Relaxed structures from a DFT study of one Nb atom on free-standing monolayer 1T-ZrS2 with one S vacancy in the upper face

They can include metastable forms and reference structures, such as a clean host or a free molecule. Learned potentials proposed many of the starting structures, and made any amorphous part.

A slab (NbS31Zr16, net moment 3 μB), relaxed in r2SCAN+rVV10:
48
Lattice="14.7135 0 0 -7.3568 12.7423 0 0 0 17" pbc="T T F"
S 5.43 11.604 6.623
S 0.079 2.108 6.945
S -5.47 11.719 6.946
S 3.848 2.196 7.012
S 10.917 2.174 6.971
S 7.363 8.33 6.971
S 3.675 8.425 7.025
S 1.799 11.674 7.026
S 7.368 2.134 7.138
S -1.842 5.291 7.103
S 1.905 5.282 7.107
S 5.554 5.275 7.138
S 9.219 5.298 7.149
S -3.674 8.465 7.104
S -0.006 8.466 7.099
S -1.808 11.713 7.107
Zr 12.859 0.968 8.08
Zr 7.289 10.616 8.082
Zr 2.07 1.17 8.228
Zr 3.77 10.646 8.393
Zr 9.274 1.02 8.501
Zr 0.013 4.232 8.484
Zr 1.875 7.456 8.492
Zr 5.543 7.483 8.501
Zr -3.665 10.6 8.485
Zr 0.059 10.6 8.492
Zr 5.64 1.038 8.613
Zr 7.396 4.245 8.612
Zr 11.052 4.2 8.574
Zr 3.741 4.327 8.614
Zr -1.833 7.412 8.569
Zr 9.185 7.435 8.575
S 12.961 2.946 9.818
S 9.054 9.712 9.82
S 3.591 0.029 9.885
S 11.155 0.037 9.877
S 1.842 3.057 9.884
S 0.026 6.317 9.948
S -1.85 9.568 9.948
S 1.935 9.587 9.923
S 5.63 9.603 9.878
S 9.248 3.146 10.017
S 5.542 3.174 10.04
S 11.042 6.35 9.998
S 3.688 6.403 10.004
S 7.37 6.398 10.017
S 0.055 12.697 10.004
Nb 5.95 11.903 10.377

A slab (NbS31Zr16, net moment 3 μB), relaxed in r2SCAN+rVV10:
48
Lattice="14.7135 0 0 -7.3568 12.7423 0 0 0 17" pbc="T T F"
Nb -0.003 4.199 6.575
S -0.002 1.947 7.288
S 3.796 2.246 7.299
S 10.912 2.246 7.297
S 7.354 8.3 7.314
S 7.354 2.177 7.418
S 1.891 5.35 7.414
S -1.896 5.351 7.414
S -0.002 8.465 7.435
S -5.591 11.729 7.444
S -1.84 11.693 7.386
S 1.835 11.693 7.386
S 5.587 11.729 7.443
S 5.522 5.306 7.491
S 9.187 5.306 7.491
S -3.692 8.463 7.457
S 3.688 8.462 7.457
Zr 2.12 1.208 8.639
Zr 12.589 1.209 8.636
Zr 7.355 10.309 8.585
Zr -3.681 10.615 8.831
Zr -0.002 10.636 8.807
Zr 3.677 10.616 8.83
Zr 5.598 1.053 8.875
Zr 9.112 1.053 8.875
Zr -1.813 7.483 8.942
Zr 1.809 7.483 8.941
Zr 7.355 4.239 8.965
Zr 3.735 4.28 8.981
Zr 10.975 4.28 8.981
Zr 5.478 7.374 8.963
Zr 9.231 7.374 8.963
Zr -0.002 4.249 9.151
S 3.631 0.033 10.241
S 11.079 0.033 10.239
S 1.913 3.029 10.341
S 12.796 3.028 10.34
S -1.855 9.616 10.319
S 1.851 9.616 10.319
S 5.598 9.627 10.25
S 9.112 9.627 10.25
S 5.52 3.16 10.387
S 9.19 3.159 10.387
S -3.672 6.376 10.402
S 3.668 6.376 10.402
S 7.355 6.379 10.405
S -0.002 6.48 10.425
S -0.002 12.717 10.35

A slab (NbS31Zr16, net moment 3 μB), relaxed in r2SCAN+rVV10:
48
Lattice="14.7135 0 0 -7.3568 12.7423 0 0 0 17" pbc="T T F"
Nb -0.002 0.001 6.643
S -0.002 2.289 7.238
S -5.377 11.599 7.238
S 5.374 11.6 7.239
S 3.727 2.154 7.308
S 10.982 2.154 7.307
S 7.355 8.437 7.307
S -1.857 5.337 7.444
S 1.853 5.337 7.444
S -3.665 8.469 7.444
S 3.661 8.469 7.444
S -1.81 11.682 7.444
S 1.806 11.682 7.444
S 7.354 2.133 7.457
S 5.522 5.306 7.456
S 9.187 5.306 7.456
S -0.002 8.496 7.47
Zr 1.929 1.116 8.605
Zr 12.78 1.117 8.604
Zr 7.355 10.512 8.604
Zr 9.175 1.05 8.893
Zr 5.534 1.05 8.892
Zr -0.002 4.248 8.884
Zr 7.354 4.248 8.923
Zr 3.674 4.272 8.892
Zr 11.035 4.272 8.892
Zr -1.843 7.433 8.904
Zr 1.839 7.434 8.903
Zr 5.495 7.424 8.892
Zr 9.215 7.424 8.891
Zr -3.681 10.62 8.884
Zr -0.002 10.622 8.904
Zr 3.677 10.62 8.884
S 3.579 0.041 10.243
S 11.131 0.042 10.243
S 1.823 3.083 10.243
S 12.886 3.083 10.243
S 5.599 9.622 10.243
S 9.11 9.621 10.243
S 5.498 3.177 10.326
S 9.211 3.177 10.326
S -0.002 6.341 10.341
S 7.355 6.392 10.326
S -1.869 9.573 10.341
S 1.865 9.574 10.341
S 7.355 0.009 10.357
S 3.683 6.368 10.356
S 11.026 6.368 10.356

A slab (NbS31Zr16, net moment 3 μB), relaxed in r2SCAN+rVV10:
48
Lattice="14.7135 0 0 -7.3568 12.7423 0 0 0 17" pbc="T T F"
S 5.458 11.181 6.647
S 10.756 2.394 6.937
S -5.451 11.593 6.961
S -0.039 2.234 7.233
S 3.808 2.243 7.24
S -1.863 5.368 7.237
S 7.328 8.316 7.186
S -3.688 8.44 7.221
S -1.774 11.752 7.215
S 1.894 11.755 7.218
Zr 12.632 0.797 7.298
S 7.331 2.178 7.31
S 9.1 5.326 7.34
S 3.692 8.382 7.289
S 0.051 8.504 7.281
S 1.865 5.334 7.389
S 5.433 5.259 7.448
Zr 1.916 0.964 8.304
Zr 7.351 10.513 8.267
Zr 3.718 10.546 8.541
Zr -3.649 10.606 8.547
Zr 9.21 1.171 8.628
Zr 0.043 10.658 8.643
Zr 11.086 4.274 8.709
Zr 9.189 7.411 8.748
Zr -1.848 7.486 8.691
Zr 5.522 1.062 8.788
Zr -0.103 4.344 8.767
Zr 7.33 4.274 8.835
Zr 1.798 7.403 8.806
Zr 5.461 7.368 8.821
Zr 3.545 4.135 8.903
S 11.712 0.241 9.545
Nb -0.657 1.544 9.606
S 9.094 9.702 9.948
S 5.628 9.729 9.987
S -3.8 12.704 10.002
S 7.459 0.027 10.119
S 1.576 2.853 10.075
S -1.848 9.639 10.07
S 1.937 9.677 10.095
S 9.236 3.131 10.17
S -3.669 6.446 10.153
S -0.039 6.465 10.243
S 5.481 3.13 10.281
S 3.647 6.378 10.282
S 7.363 6.4 10.255
S -1.937 3.491 10.353

A slab (NbS31Zr16, net moment 5 μB), relaxed in r2SCAN+rVV10:
48
Lattice="14.7135 0 0 -7.3568 12.7423 0 0 0 17" pbc="T T F"
S 7.453 2.094 6.693
S -1.803 5.248 6.748
S 5.479 5.279 6.713
S 9.252 5.345 6.704
S 11.076 2.068 6.787
S 1.807 5.265 6.782
S -0.037 8.501 6.753
S 3.653 8.496 6.754
S 1.831 11.687 6.773
S 0.036 2.042 6.933
S -3.682 8.604 6.879
S 7.324 8.614 6.869
S 5.616 11.615 6.94
S -1.999 11.614 6.955
S 3.479 1.909 7.622
Zr 7.397 4.251 8.096
Zr 5.465 7.347 8.142
Zr 5.796 1.055 8.155
Zr 11.063 4.205 8.193
Zr -1.81 7.29 8.176
Zr 1.792 7.414 8.157
Zr 9.165 7.37 8.208
Zr 0.041 10.612 8.216
Zr 3.585 10.602 8.203
Zr 9.331 1.085 8.279
Zr -0.004 4.186 8.318
Zr 3.638 4.38 8.268
Zr 12.909 1.042 8.358
Zr -3.494 10.384 8.605
Zr 7.066 10.424 8.609
Nb 1.392 1.287 8.826
S 9.203 3.208 9.632
S 7.333 6.351 9.609
S 11.027 6.352 9.641
S 5.745 3.288 9.7
S -0.017 6.411 9.681
S 3.65 6.422 9.712
S 1.805 9.516 9.67
S 9.141 9.497 9.733
S -0.015 12.726 9.73
S 3.601 12.669 9.743
S 12.798 3.217 9.756
S -1.707 9.443 9.839
S 5.309 9.407 9.829
S -4.155 12.47 9.902
S 1.728 3.389 10.032
S 7.16 12.613 9.967
Zr 3.753 2.04 10.307

A slab (NbS31Zr16, net moment 3 μB), relaxed in r2SCAN+rVV10:
48
Lattice="14.7135 0 0 -7.3568 12.7423 0 0 0 17" pbc="T T F"
S -0.065 2.46 6.299
S 10.586 2.296 6.488
S -2.061 5.373 6.74
S 1.988 5.379 6.755
S -0.075 8.459 6.852
S 1.819 11.513 6.871
S 7.1 2.085 7.089
S 8.967 5.383 7.148
S 3.826 8.538 7.057
S 5.478 5.317 7.192
Zr 12.678 1.314 7.32
S -3.853 8.645 7.343
S -2.12 11.515 7.278
S 7.005 12.144 7.382
S 7.379 8.73 7.547
S 3.113 1.673 7.833
Zr 0.004 4.391 7.989
Zr 9.103 0.99 8.195
Zr 10.881 4.237 8.235
Zr -1.858 7.316 8.291
Zr 1.781 7.396 8.273
Zr 0.012 10.548 8.329
Nb 0.668 1.534 8.542
Zr 3.502 4.27 8.507
Zr 3.472 10.473 8.559
Zr 5.59 0.819 8.725
Zr 7.182 4.114 8.673
Zr 5.493 7.36 8.674
Zr 9.158 7.357 8.774
S 11.33 0.086 9.198
Zr -3.394 10.399 9.165
S 13.109 2.767 9.257
Zr 7.365 10.609 9.296
S -0.033 6.359 9.687
S 9.266 3.023 9.782
S 11.116 6.154 9.883
S 1.766 9.468 9.906
S 0.244 12.629 9.918
S 1.441 3.519 9.981
S 3.519 6.36 9.957
S 5.272 3.066 10.091
S 7.255 6.259 10.149
S -1.542 9.274 10.078
S 5.319 9.621 10.183
Zr 3.064 1.641 10.34
S 0.959 0.024 10.443
S -5.427 9.417 10.393
S -2.997 12.325 10.701

A slab (NbS31Zr16, net moment 3 μB), relaxed in r2SCAN+rVV10:
48
Lattice="14.7135 0 0 -7.3568 12.7423 0 0 0 17" pbc="T T F"
S -0.177 2.338 6.646
S 0.009 8.479 6.749
S 3.783 8.474 6.722
S 1.885 11.686 6.72
S 11.011 2.18 6.758
S 1.904 5.224 6.832
S -1.873 5.314 6.85
S 7.24 2.076 6.907
S 5.48 5.209 6.884
S 9.167 5.332 6.933
S 5.973 11.717 6.924
S 7.487 8.556 6.998
S -2.007 11.644 7.018
S -3.714 8.633 7.054
Nb 0.868 0.254 7.394
S 3.167 1.632 7.457
Zr 3.879 10.655 8.098
Zr 9.278 1.058 8.196
Zr 12.88 1.175 8.231
Zr 1.867 7.447 8.167
Zr 5.553 7.405 8.216
Zr 0.122 10.612 8.185
Zr -0.011 4.191 8.291
Zr 11.031 4.257 8.313
Zr -1.778 7.403 8.254
Zr 7.339 4.206 8.363
Zr 3.614 4.266 8.375
Zr 5.596 0.968 8.459
Zr 9.231 7.378 8.452
Zr -3.546 10.545 8.74
Zr 7.441 10.48 8.695
S 1.963 9.581 9.556
S 3.682 12.71 9.612
Zr 2.222 1.115 9.703
S 9.201 3.121 9.723
S 0.071 6.438 9.662
S 3.683 6.397 9.693
S 0.127 12.651 9.714
S 14.672 0.063 9.767
S -1.841 3.21 9.764
S 5.462 3.151 9.784
S -3.59 6.328 9.781
S 7.3 6.327 9.787
S -1.634 9.467 9.819
S 5.388 9.481 9.761
S -5.44 9.43 10.041
S 1.78 3.539 10.064
S -3.181 12.523 10.354

A slab (NbS31Zr16, net moment 3 μB), relaxed in r2SCAN+rVV10:
48
Lattice="14.7135 0 0 -7.3568 12.7423 0 0 0 17" pbc="T T F"
S 3.957 2.265 6.906
S 10.752 2.265 6.908
S -5.481 11.629 6.933
S 5.475 11.629 6.934
S 7.355 8.381 7.013
S 7.355 2.158 7.133
S -1.829 5.332 7.127
S 1.824 5.332 7.126
S 5.555 5.349 7.14
S 9.155 5.348 7.141
S -3.68 8.447 7.099
S 3.675 8.447 7.099
S -0.003 8.487 7.128
S -1.805 11.714 7.11
S 1.801 11.715 7.111
S -0.003 2.01 7.41
Zr 2.212 1.057 8.1
Zr 12.496 1.057 8.102
Zr 7.354 10.436 8.23
Zr 3.685 4.267 8.523
Zr 11.024 4.266 8.524
Zr -3.636 10.573 8.481
Zr -0.002 10.622 8.525
Zr 3.631 10.573 8.482
Zr 5.602 1.101 8.616
Zr 9.107 1.101 8.618
Zr -0.002 4.314 8.646
Zr 7.354 4.28 8.63
Zr -1.832 7.423 8.567
Zr 1.827 7.423 8.566
Zr 5.472 7.391 8.627
Zr 9.236 7.391 8.627
S 3.57 0.024 9.895
S 11.138 0.024 9.896
S 1.936 3.071 9.915
S 12.773 3.071 9.916
S 5.597 9.679 9.875
S 9.112 9.679 9.874
Nb -0.002 1.65 9.951
S 5.506 3.209 10.035
S 9.202 3.209 10.037
S -1.865 9.592 9.981
S 1.86 9.592 9.982
S -3.669 6.384 10.052
S -0.002 6.391 10.094
S 3.664 6.384 10.052
S 7.354 6.409 10.07
S -0.003 12.734 10.073

A slab (NbS31Zr16, net moment 5 μB), relaxed in r2SCAN+rVV10:
48
Lattice="14.7135 0 0 -7.3568 12.7423 0 0 0 17" pbc="T T F"
S -0.168 2.397 6.2
S 10.682 2.294 6.533
S 1.913 5.45 6.635
S -2.09 5.472 6.737
S 3.782 8.443 6.834
S -0.117 8.553 6.827
S 1.76 11.64 6.78
S 5.811 11.448 6.853
S 7.173 2.113 7.041
S 5.518 5.26 7.023
S 9.055 5.324 7.134
S 7.442 8.512 7.21
S -2.196 11.562 7.327
Zr 12.66 1.098 7.37
S -3.868 8.756 7.38
S 3.237 1.784 7.583
Zr -0.051 4.502 7.926
Zr 3.647 10.609 8.145
Zr 9.156 1.026 8.234
Zr 1.786 7.479 8.197
Nb 0.767 1.761 8.292
Zr 11.056 4.17 8.268
Zr 3.473 4.277 8.275
Zr -1.909 7.451 8.334
Zr 0.001 10.577 8.343
Zr 5.432 7.317 8.446
Zr 5.623 0.886 8.604
Zr 7.267 4.16 8.592
Zr 9.196 7.314 8.71
Zr 7.248 10.428 8.718
S -1.548 2.783 9.21
S 11.259 0.088 9.34
Zr -3.624 10.592 9.258
S -5.896 12.384 9.31
S -0.009 6.401 9.629
S 1.923 9.558 9.683
S 9.269 3.07 9.78
S 3.526 6.37 9.791
S 1.555 3.544 9.856
S -3.568 6.185 9.881
S 5.352 9.559 9.912
S 0.257 12.636 9.854
S 5.242 3.118 9.968
S 7.199 6.275 10.006
Zr 3.09 1.536 10.106
S -1.626 9.391 10.061
S 9.079 9.343 10.273
S -2.767 12.445 10.8

A slab (NbS31Zr16, net moment 1 μB), relaxed in r2SCAN+rVV10:
48
Lattice="14.7135 0 0 -7.3568 12.7423 0 0 0 17" pbc="T T F"
S -0.791 2.558 6.443
S 4.498 2.351 6.925
S 1.866 5.369 7.093
S -2.118 5.436 7.265
S -0.065 8.576 7.321
S -5.674 11.569 7.282
S 5.632 5.36 7.417
S 7.342 8.318 7.373
S 3.739 8.566 7.386
S 10.793 2.225 7.509
S 1.857 11.785 7.51
Nb 0.237 0.899 7.626
S 7.531 2.199 7.573
S 9.103 5.346 7.553
S -3.756 8.579 7.557
S -2.022 11.768 7.595
S 5.667 11.9 7.557
Zr 3.122 0.689 8.013
Zr -0.11 4.188 8.265
Zr 3.66 4.117 8.472
Zr 1.801 7.403 8.618
Zr 7.32 10.297 8.663
Zr -1.775 7.384 8.775
Zr 0.033 10.686 8.824
Zr 12.483 1.254 8.935
Zr 5.375 7.335 8.936
Zr 3.621 10.658 8.915
S 1.602 2.419 9.009
Zr 10.955 4.332 8.974
Zr 9.198 7.363 9.019
Zr 5.813 1.18 9.129
Zr 7.31 4.268 9.093
Zr 9.101 1.174 9.208
Zr -3.558 10.444 9.226
S 0.043 6.2 10.023
S 3.521 6.21 10.134
S -1.715 3.335 10.16
S 1.832 9.493 10.212
S 3.688 0.022 10.315
S 5.297 3.305 10.336
S 5.54 9.583 10.255
S -3.636 6.446 10.399
S -1.711 9.454 10.403
S 9.038 9.656 10.361
S 7.286 6.45 10.452
S 0.063 12.562 10.519
S 3.724 12.68 10.505
S 9.214 3.326 10.557

A slab (NbS31Zr16, net moment 3 μB), relaxed in r2SCAN+rVV10:
48
Lattice="14.7135 0 0 -7.3568 12.7423 0 0 0 17" pbc="T T F"
S -5.405 11.623 6.622
S -0.054 2.127 6.943
S 5.495 11.737 6.942
S 3.819 2.192 6.968
S 10.89 2.215 7.007
S -3.65 8.444 7.022
S 7.375 8.35 6.968
S -1.774 11.693 7.022
S 7.369 2.153 7.134
S -1.88 5.301 7.103
S 1.866 5.309 7.099
S 5.518 5.317 7.143
S 9.184 5.295 7.134
S 0.03 8.485 7.095
S 3.699 8.483 7.099
S 1.833 11.732 7.103
Zr 1.878 0.986 8.08
Zr 7.447 10.634 8.08
Zr 12.668 1.188 8.223
Zr -3.746 10.665 8.391
Zr 5.462 1.038 8.499
Zr 0.011 4.25 8.48
Zr -1.851 7.475 8.489
Zr 9.195 7.503 8.499
Zr -0.036 10.619 8.489
Zr 3.688 10.618 8.48
Zr 9.097 1.058 8.609
Zr 3.686 4.218 8.57
Zr 7.34 4.264 8.606
Zr 10.996 4.347 8.609
Zr 1.858 7.43 8.563
Zr 5.553 7.452 8.571
S 1.777 2.967 9.816
S 5.683 9.732 9.816
S 11.147 0.048 9.88
S 3.584 0.056 9.874
S 12.895 3.076 9.88
S -0.001 6.337 9.943
S -1.91 9.605 9.92
S 1.875 9.587 9.943
S 9.107 9.622 9.874
S 5.49 3.165 10.012
S 9.195 3.194 10.034
S -3.664 6.422 10.001
S 3.695 6.369 9.994
S 7.368 6.416 10.013
S -0.03 12.716 10.001
Nb -5.922 11.921 10.378

A slab (NbS31Zr16, net moment 3 μB), relaxed in r2SCAN+rVV10:
48
Lattice="14.7135 0 0 -7.3568 12.7423 0 0 0 17" pbc="T T F"
S -0.356 2.492 6.196
S 10.723 2.23 6.498
S 1.824 5.438 6.629
S -2.113 5.509 6.661
S -0.116 8.536 6.85
S 5.436 5.315 6.94
S 1.803 11.526 6.897
S 7.225 2.087 6.98
S 8.909 5.393 6.956
S 3.693 8.55 6.954
S 7.333 8.61 7.141
S 6.826 12.227 7.147
S -3.868 8.792 7.346
S 3.579 1.756 7.378
S -2.143 11.54 7.376
Nb 1.213 1.383 7.665
Zr 12.593 1.375 7.751
Zr -0.108 4.312 7.903
Zr 10.847 4.334 8.12
Zr 9.115 1.004 8.217
Zr 3.469 4.257 8.234
Zr 1.711 7.349 8.221
Zr -1.933 7.407 8.289
Zr -0.044 10.533 8.423
Zr 7.173 4.162 8.481
Zr 5.408 7.313 8.462
Zr 3.423 10.465 8.504
Zr 9.138 7.344 8.562
Zr 5.81 0.825 8.678
Zr 7.374 10.363 8.806
Zr -3.561 10.562 9.285
S -5.638 12.291 9.251
S 11.296 0.039 9.397
S 12.77 3.168 9.383
S 1.413 3.135 9.472
S -0.087 6.286 9.615
S 9.182 3.132 9.686
S 11.024 6.218 9.813
S 3.485 6.274 9.789
Zr 3.212 1.518 9.909
S 5.286 3.123 9.895
S 7.18 6.285 9.936
S 1.787 9.386 9.876
S 5.396 9.575 9.958
S 0.405 12.596 9.978
S -1.614 9.304 10.104
S 9.125 9.273 10.284
S -2.701 12.443 10.804

A slab (NbS31Zr16, net moment 3 μB), relaxed in r2SCAN+rVV10:
48
Lattice="14.7135 0 0 -7.3568 12.7423 0 0 0 17" pbc="T T F"
S -0.63 2.547 6.451
Nb 1.344 1.394 6.889
S 10.8 2.2 7.067
S 5.631 11.626 7.14
S 1.948 5.232 7.231
S -1.908 5.353 7.228
S 7.379 8.295 7.193
S 3.711 8.408 7.198
S -0.034 8.477 7.237
S 1.77 11.675 7.216
S 9.118 5.29 7.346
S 7.267 2.084 7.402
S 5.485 5.205 7.382
S -3.725 8.529 7.404
S -1.94 11.7 7.416
S 3.604 2.042 7.514
S -5.593 11.864 7.634
Zr 12.711 1.177 8.188
Zr 0.051 4.016 8.499
Zr 7.302 10.278 8.504
Zr 3.64 10.577 8.539
Zr 1.771 7.374 8.64
Zr 11.037 4.252 8.659
Zr -1.828 7.369 8.727
Zr -0.007 10.584 8.697
Zr 9.152 1.036 8.76
Zr 5.43 7.317 8.753
Zr 9.224 7.33 8.837
Zr 7.334 4.197 8.874
Zr 3.628 4.274 8.91
Zr -3.645 10.577 8.943
Zr 5.533 0.995 8.983
Zr 2.07 1.204 9.38
S 11.208 0.021 9.914
S 12.908 2.985 9.934
S 0.018 6.265 10.044
S 1.894 9.537 10.06
S 5.517 9.596 10.057
S 9.257 3.137 10.192
S 11.069 6.288 10.215
S 3.623 6.42 10.243
S -1.772 9.494 10.231
S 9.046 9.557 10.178
S 5.506 3.196 10.321
S 7.314 6.371 10.253
S 0.088 12.648 10.263
S 1.712 3.397 10.434
S -3.472 12.587 10.549

A slab (NbS31Zr16, net moment 3 μB), relaxed in r2SCAN+rVV10:
48
Lattice="14.7135 0 0 -7.3568 12.7423 0 0 0 17" pbc="T T F"
S 3.661 2.079 6.822
S 7.329 2.076 6.846
S 9.17 5.248 6.801
S 1.782 5.276 6.807
S 5.531 5.333 6.811
S -3.725 8.469 6.833
S -0.068 8.472 6.831
S -1.886 11.658 6.81
S -1.891 5.253 6.892
S 3.625 8.59 6.934
S 7.334 8.582 6.933
S 11.011 2.028 6.984
S -5.649 11.621 7.014
S 1.865 11.605 6.994
S -0.122 1.997 7.601
Zr 3.703 4.266 8.21
Zr 5.544 1.044 8.327
Zr 9.071 1.025 8.35
Zr 7.328 4.235 8.306
Zr 10.94 4.258 8.348
Zr 9.203 7.309 8.276
Zr -1.902 7.421 8.27
Zr 1.77 7.375 8.256
Zr 5.465 7.413 8.29
Zr -3.635 10.571 8.297
Zr -0.128 10.572 8.283
Zr 2.063 0.972 8.354
Zr -0.03 4.431 8.368
Zr 7.567 10.38 8.624
Zr 3.334 10.413 8.657
Zr 12.506 1.22 8.779
S 5.503 3.179 9.723
S 3.649 6.361 9.713
S 7.32 6.351 9.739
S 9.113 3.176 9.79
S -0.046 6.434 9.83
S 10.999 6.379 9.779
S -1.877 9.496 9.765
S 5.463 9.568 9.763
S -0.09 12.702 9.802
S 2.082 3.307 9.877
S -5.405 9.432 9.93
S 1.611 9.421 9.945
S -3.633 12.67 9.853
S 7.131 12.538 9.955
S 3.463 12.608 9.957
S 12.726 3.346 10.08
Nb 0.083 2.133 10.199
